Relaxed crystal structures

HfW3N4 (Pm-3m), relaxed in r2SCAN:
{"group": "Pm-3m", "cell": {"a": 4.38}, "sites": [["Hf", "1a", 0, 0, 0], ["W", "3c", 0, 0.5, 0.5], ["N", "1b", 0.5, 0.5, 0.5], ["N", "3d", 0.5, 0, 0]]}

ZrW3N4 (Pm-3m), relaxed in r2SCAN:
{"group": "Pm-3m", "cell": {"a": 4.392}, "sites": [["Zr", "1a", 0, 0, 0], ["W", "3c", 0, 0.5, 0.5], ["N", "1b", 0.5, 0.5, 0.5], ["N", "3d", 0.5, 0, 0]]}

ZrMo3N4 (Pm-3m), relaxed in r2SCAN:
{"group": "Pm-3m", "cell": {"a": 4.417}, "sites": [["Zr", "1a", 0, 0, 0], ["Mo", "3c", 0, 0.5, 0.5], ["N", "1b", 0.5, 0.5, 0.5], ["N", "3d", 0.5, 0, 0]]}

ZrMo3N4 (Pm-3m), relaxed in PBEsol:
{"group": "Pm-3m", "cell": {"a": 4.356}, "sites": [["Zr", "1a", 0, 0, 0], ["Mo", "3c", 0, 0.5, 0.5], ["N", "1b", 0.5, 0.5, 0.5], ["N", "3d", 0.5, 0, 0]]}

TiMo3N4 (Pm-3m), relaxed in r2SCAN:
{"group": "Pm-3m", "cell": {"a": 4.327}, "sites": [["Ti", "1a", 0, 0, 0], ["Mo", "3c", 0, 0.5, 0.5], ["N", "1b", 0.5, 0.5, 0.5], ["N", "3d", 0.5, 0, 0]]}

Cr3TiN4 (Pm-3m), relaxed in r2SCAN:
{"group": "Pm-3m", "cell": {"a": 4.171}, "sites": [["Ti", "1a", 0, 0, 0], ["Cr", "3c", 0, 0.5, 0.5], ["N", "1b", 0.5, 0.5, 0.5], ["N", "3d", 0.5, 0, 0]]}
